Relaxed crystal structures

CaVP4O12 (C2/c), relaxed in r2SCAN+U:
{"group": "C2/c", "cell": {"a": 12.286, "b": 8.726, "c": 10.083, "beta": 118.83}, "sites": [["Ca", "4e", 0, 0.5491, 0.25], ["V", "4c", 0.25, 0.25, 0], ["P", "8f", 0.0045, 0.2214, 0.4721], ["P", "8f", 0.1908, 0.0034, 0.6947], ["O", "8f", 0.0379, 0.3607, 0.4178], ["O", "8f", 0.0534, 0.2394, 0.9265], ["O", "8f", 0.0841, 0.1164, 0.1703], ["O", "8f", 0.1256, 0.1168, 0.5534], ["O", "8f", 0.2119, 0.4198, 0.8276], ["O", "8f", 0.2311, 0.0834, 0.8393]]}

KVO2 (C2/m), relaxed in r2SCAN+U:
{"group": "C2/m", "cell": {"a": 5.464, "b": 3.019, "c": 6.273, "beta": 107}, "sites": [["K", "2a", 0, 0, 0], ["V", "2d", 0, 0.5, 0.5], ["O", "4i", 0.2175, 0, 0.6743]]}

V2O5 (C2/m), relaxed in r2SCAN+U:
{"group": "C2/m", "cell": {"a": 15.431, "b": 3.572, "c": 10.146, "beta": 110.52}, "sites": [["V", "4i", 0.34, 0, 0.111], ["V", "4i", 0.1173, 0, 0.1147], ["V", "4i", 0.2908, 0, 0.4143], ["O", "2a", 0, 0, 0], ["O", "4i", 0.8176, 0, 0.0559], ["O", "4i", 0.6362, 0, 0.074], ["O", "4i", 0.4405, 0, 0.2202], ["O", "4i", 0.2671, 0, 0.2234], ["O", "4i", 0.1125, 0, 0.2676], ["O", "4i", 0.2438, 0, 0.5744], ["O", "4i", 0.398, 0, 0.4795]]}

CuVO2 (C2/m), relaxed in r2SCAN+U:
{"group": "C2/m", "cell": {"a": 5.293, "b": 2.997, "c": 5.899, "beta": 104.76}, "sites": [["Cu", "2a", 0, 0, 0], ["V", "2d", 0, 0.5, 0.5], ["O", "4i", 0.1093, 0, 0.3208]]}

BaV2Si4O12 (C2/m), relaxed in r2SCAN+U:
{"group": "C2/m", "cell": {"a": 5.213, "b": 8.99, "c": 9.783, "beta": 99.52}, "sites": [["Ba", "2b", 0, 0.5, 0], ["V", "4h", 0, 0.3541, 0.5], ["Si", "8j", 0.0757, 0.1675, 0.228], ["O", "4i", 0.0458, 0, 0.1567], ["O", "8j", 0.3021, 0.2498, 0.1529], ["O", "8j", 0.125, 0.1782, 0.3891], ["O", "4i", 0.0563, 0.5, 0.3662]]}

KLiV2Si4O12 (C2/m), relaxed in r2SCAN+U:
{"group": "C2/m", "cell": {"a": 5.236, "b": 9.016, "c": 10.063, "beta": 99.47}, "sites": [["K", "2b", 0, 0.5, 0], ["Li", "2c", 0, 0, 0.5], ["V", "4h", 0, 0.3468, 0.5], ["Si", "8j", 0.0729, 0.1677, 0.2268], ["O", "4i", 0.0538, 0, 0.1647], ["O", "8j", 0.302, 0.2505, 0.1617], ["O", "8j", 0.125, 0.1726, 0.3874], ["O", "4i", 0.1134, 0.5, 0.3947]]}

CsLiV2Si4O12 (C2/m), relaxed in r2SCAN+U:
{"group": "C2/m", "cell": {"a": 5.245, "b": 9.034, "c": 10.765, "beta": 98.94}, "sites": [["Cs", "2b", 0, 0.5, 0], ["Li", "2c", 0, 0, 0.5], ["V", "4h", 0, 0.3471, 0.5], ["Si", "8j", 0.0783, 0.1678, 0.2448], ["O", "4i", 0.06, 0, 0.187], ["O", "8j", 0.3087, 0.2503, 0.1839], ["O", "8j", 0.1274, 0.1728, 0.3946], ["O", "4i", 0.1164, 0.5, 0.4025]]}

LiBaAlV2Si3O12 (P21), relaxed in r2SCAN+U:
{"group": "P2_1", "cell": {"a": 5.288, "b": 9.088, "c": 9.868, "beta": 100.02}, "sites": [["Ba", "2a", 0.7506, 0.4994, 0.0009], ["Li", "2a", 0.7652, 0.0008, 0.507], ["V", "2a", 0.756, 0.3514, 0.4921], ["V", "2a", 0.752, 0.6486, 0.5074], ["Al", "2a", 0.8231, 0.1683, 0.2229], ["Si", "2a", 0.8238, 0.8325, 0.2274], ["Si", "2a", 0.3283, 0.667, 0.2302], ["Si", "2a", 0.3223, 0.3329, 0.217], ["O", "2a", 0.7998, 0.9904, 0.1513], ["O", "2a", 0.3025, 0.5045, 0.1592], ["O", "2a", 0.0547, 0.2575, 0.1447], ["O", "2a", 0.5409, 0.2565, 0.1439], ["O", "2a", 0.055, 0.7467, 0.1645], ["O", "2a", 0.5534, 0.7472, 0.1603], ["O", "2a", 0.8829, 0.1715, 0.3987], ["O", "2a", 0.8684, 0.8303, 0.3906], ["O", "2a", 0.3877, 0.6734, 0.3928], ["O", "2a", 0.3781, 0.3277, 0.3811], ["O", "2a", 0.8575, 0.498, 0.3786], ["O", "2a", 0.3424, -0.0015, 0.3838]]}

LiBaV2Si4O12 (C2/m), relaxed in r2SCAN+U:
{"group": "C2/m", "cell": {"a": 5.225, "b": 8.975, "c": 9.75, "beta": 99.32}, "sites": [["Ba", "2b", 0, 0.5, 0], ["Li", "2c", 0, 0, 0.5], ["V", "4h", 0, 0.3552, 0.5], ["Si", "8j", 0.0698, 0.1667, 0.2263], ["O", "4i", 0.047, 0, 0.1525], ["O", "8j", 0.2968, 0.251, 0.1534], ["O", "8j", 0.1189, 0.1676, 0.3887], ["O", "4i", 0.0968, 0.5, 0.3632]]}

LiBaV2Si4O12 (P21/m), relaxed in r2SCAN+U:
{"group": "P2_1/m", "cell": {"a": 5.234, "b": 8.975, "c": 9.741, "beta": 99.3}, "sites": [["Ba", "2e", 0.2548, 0.75, 0.0197], ["Li", "2e", 0.7876, 0.75, 0.516], ["V", "4f", 0.7482, 0.1051, 0.5063], ["Si", "4f", 0.8213, 0.9174, 0.2279], ["Si", "4f", 0.6784, 0.9158, 0.7748], ["O", "2e", 0.7952, 0.75, 0.1546], ["O", "2e", 0.701, 0.75, 0.8491], ["O", "4f", 0.0477, 0.0016, 0.1543], ["O", "4f", 0.4512, 0.0007, 0.8464], ["O", "4f", 0.8654, 0.9201, 0.3904], ["O", "4f", 0.6286, 0.9149, 0.612], ["O", "2e", 0.1464, 0.75, 0.6258], ["O", "2e", 0.3197, 0.75, 0.3462]]}

KV3Si2O9 (P63/mmc), relaxed in r2SCAN+U:
{"group": "P6_3/mmc", "cell": {"a": 5.774, "c": 13.163}, "sites": [["K", "2c", "1/3", "2/3", 0.25], ["V", "6g", 0.5, 0, 0], ["Si", "4e", 0, 0, 0.1263], ["O", "2b", 0, 0, 0.25], ["O", "12k", 0.1566, 0.3132, 0.0886], ["O", "4f", "1/3", "2/3", 0.928]]}

CsNaV2Si4O12 (C2/m), relaxed in r2SCAN+U:
{"group": "C2/m", "cell": {"a": 5.306, "b": 9.096, "c": 10.813, "beta": 99.8}, "sites": [["Cs", "2b", 0, 0.5, 0], ["Na", "2c", 0, 0, 0.5], ["V", "4h", 0, 0.3472, 0.5], ["Si", "8j", 0.0852, 0.1698, 0.2414], ["O", "4i", 0.063, 0, 0.1887], ["O", "8j", 0.3141, 0.2495, 0.1799], ["O", "8j", 0.1347, 0.1822, 0.3905], ["O", "4i", 0.0904, 0.5, 0.3972]]}
